Relaxed surfaces of TeAl6O12 (P-31c)

Miller indices refer to the conventional cell with roughly a = 4.8 Å, c = 17.1 Å. A slab's termination, or an adsorbate's site, needn't be the most stable one. Unless it was free, the lattice is the bulk crystal's, which may come from another functional.

A (0001) slab (12 Al, 24 O and 2 Te atoms), relaxed in r2SCAN:
38
Lattice="4.7638 0 0 -2.3819 4.1256 0 0 0 30.8865" pbc="T T F"
O -0.682 1.373 7.939
Al 2.382 1.375 7.875
O 1.533 2.848 7.939
O -0.852 4.029 7.939
Al 0 0 8.941
Al 0 2.75 8.931
O 3.154 0.027 10.009
O 0.828 1.381 10.009
O 3.164 2.718 10.009
Te 2.382 1.375 11.156
O 1.558 0.022 12.255
O 3.966 1.338 12.255
O 1.622 2.765 12.255
Al 0 2.75 13.123
Al 0 0 13.418
O 0.708 1.47 14.363
O -1.463 2.778 14.363
O 0.755 4.003 14.363
Al 2.382 1.375 15.164
Al 0 2.75 15.722
O 1.627 0.122 16.523
O 3.845 1.348 16.523
O 1.674 2.656 16.523
Al 0 0 17.468
Al 2.382 1.375 17.764
O 0.76 1.36 18.632
O -1.584 2.787 18.632
O 0.824 4.104 18.632
Te 0 2.75 19.73
O -0.782 1.408 20.877
O 1.554 2.745 20.877
O -0.772 4.099 20.877
Al 0 0 21.945
Al 2.382 1.375 21.955
O 3.234 0.096 22.948
O 0.848 1.277 22.948
O 3.064 2.752 22.948
Al 0 2.75 23.012

A (11-21) slab (60 Al, 120 O and 10 Te atoms), relaxed in r2SCAN:
190
Lattice="8.2512 0 0 -4.1256 17.3546 0 0 0 27.6996" pbc="T T F"
O 2.911 2.838 7.071
O 1.455 5.098 7.426
O 4.316 5.04 7.527
O -1.275 6.464 7.594
Al 3.21 1.413 8.041
O 7.236 1.408 8.036
O 4.79 0.702 8.088
O 1.798 0.528 8.21
Al 0.27 6.131 8.184
Al 5.43 6.187 8.206
Te 2.831 4.227 8.322
O 1.128 11.702 8.482
O 2.567 14.082 8.622
Al 0.517 1.523 8.74
O -0.238 13.965 8.681
Al 5.87 2.163 8.768
O -2.913 15.207 8.756
O 1.324 7.388 8.87
O 4.364 7.439 8.875
Al 2.838 8.188 9.089
O 5.345 10.415 9.111
O 4.139 2.904 9.294
O 1.439 3.117 9.302
O 2.691 9.862 9.262
O 6.883 3.465 9.409
Al 3.804 15.04 9.379
Al -1.371 15.068 9.39
Al 1.177 17.081 9.441
O -0.421 9.653 9.514
Te 1.218 13.195 9.541
Al 1.122 10.466 9.825
O 2.849 5.445 9.892
O 0.07 5.502 9.943
O 5.629 5.643 9.979
Al 3.977 10.893 10.015
Al -1.566 11.06 9.97
O -0.231 16.271 10.045
O 2.728 16.364 10.046
O 5.617 1.232 10.442
O 0.259 1.161 10.581
Al 1.408 6.552 10.601
Al 4.265 6.644 10.607
O -0.065 11.966 10.643
O 2.636 12.085 10.571
O -2.85 12.254 10.633
Al -1.125 8.609 10.743
O 2.702 1.331 10.813
Te 6.928 4.56 10.883
O 2.815 7.751 10.979
Al 1.465 2.685 11.072
O 1.257 14.385 11.098
O 4.027 14.398 11.105
Al 4.176 2.301 11.156
O -1.51 14.515 11.157
O 0.191 7.696 11.346
O 5.559 7.907 11.344
Al 7.001 0.602 11.462
Al 1.481 0.249 11.669
O -1.481 10.144 11.703
O 3.914 10.135 11.749
O 0.031 3.537 11.827
O 2.853 3.605 11.842
O 5.517 3.557 11.778
O 1.373 10.192 11.76
Al 2.673 15.364 11.805
Al -0.08 15.618 11.771
Te -2.815 13.457 12.084
O -1.302 5.821 12.346
O 4.205 5.86 12.31
Al 2.655 11.484 12.343
O 1.447 16.684 12.27
O 4.026 16.701 12.318
O 1.471 5.873 12.352
Al -0.08 11.211 12.433
Al 2.635 8.869 12.537
O -1.363 16.729 12.575
Al 5.367 9.463 12.677
O 1.374 1.623 12.898
O 4.294 1.6 12.962
O 6.833 1.618 12.986
Al 5.58 6.872 12.982
Al 0.075 7.054 13.007
O -1.424 12.466 12.998
O 1.26 12.469 13.023
O 4.067 12.465 13.015
Te 2.822 4.892 13.254
Al 5.545 2.928 13.499
O -1.412 8.158 13.526
O 4.246 8.194 13.513
O 2.701 14.746 13.519
O -2.84 14.761 13.497
O -0.037 14.756 13.475
Al 0.044 2.681 13.577
O 1.407 8.187 13.73
Al 5.457 0.339 13.818
Al 2.794 0.969 13.881
O 2.719 10.475 13.969
Al 4.082 15.982 14.123
O 1.425 3.916 14.18
O 4.163 3.906 14.224
O 6.966 3.901 14.202
O -0.12 10.468 14.187
O 5.538 10.505 14.173
Al -1.42 15.735 14.201
Te 1.303 13.771 14.446
O 0.059 6.197 14.685
O 2.865 6.194 14.677
O 5.549 6.196 14.702
Al 4.05 11.609 14.693
Al -1.454 11.79 14.718
O -2.708 17.044 14.714
O -0.169 17.063 14.738
O 2.752 17.039 14.802
Al -1.242 9.199 15.023
O 5.489 1.933 15.125
Al 1.49 9.794 15.162
Al 4.205 7.451 15.266
O 2.654 12.789 15.347
O 0.099 1.962 15.382
O 2.679 1.979 15.43
Al 1.471 7.178 15.356
O -2.823 12.841 15.354
O -0.079 12.802 15.39
Te 6.94 5.205 15.615
Al 4.206 3.045 15.928
Al 1.453 3.298 15.894
O 2.753 8.47 15.94
O -1.392 15.105 15.922
O 1.272 15.057 15.858
O 4.094 15.125 15.873
Al 6.77 1.058 16.03
O 0.212 8.528 15.951
O 5.607 8.519 15.997
Al 1.251 0.705 16.237
O -1.433 10.756 16.355
O 3.934 10.966 16.354
O 5.636 4.147 16.542
Al -0.051 16.361 16.544
O 0.098 4.264 16.595
O 2.869 4.277 16.601
Al 2.661 15.977 16.628
O 1.31 10.911 16.721
Te -2.803 14.102 16.817
O 1.423 17.331 16.886
Al 5.25 10.054 16.956
O 7.993 0.146 17.119
O -1.275 6.408 17.067
O 1.49 6.577 17.129
O 4.191 6.697 17.057
Al -0.14 12.018 17.093
Al 2.718 12.111 17.099
O 2.634 0.075 17.258
O 1.397 2.299 17.653
O 4.357 2.391 17.654
Al 5.692 7.602 17.73
Al 0.148 7.769 17.685
O -1.503 13.019 17.721
O 1.276 13.217 17.808
O 4.056 13.16 17.757
Al 3.004 8.197 17.874
Te 2.908 5.467 18.158
O 4.546 9.009 18.186
Al 2.948 1.582 18.258
Al 0.321 3.623 18.321
Al 5.497 3.595 18.31
O -2.758 15.197 18.29
O 1.435 8.801 18.437
O 2.686 15.545 18.398
O -0.014 15.758 18.405
O -1.22 8.247 18.589
Al 1.288 10.474 18.611
O -0.239 11.223 18.824
O 2.802 11.274 18.83
O 7.039 3.455 18.944
Al -1.744 16.5 18.931
O 4.364 4.697 19.018
Al 3.609 17.139 18.96
O 1.558 4.58 19.078
O 2.997 6.961 19.218
Te 1.295 14.436 19.378
O 6.454 0.78 19.49
Al -1.304 12.475 19.493
Al 3.856 12.531 19.516
O 3.461 0.605 19.612
Al 0.915 17.249 19.659
O -3.11 17.254 19.663
O -2.85 12.198 20.105
O -0.19 13.622 20.173
O 2.671 13.564 20.273
O 1.214 15.825 20.629
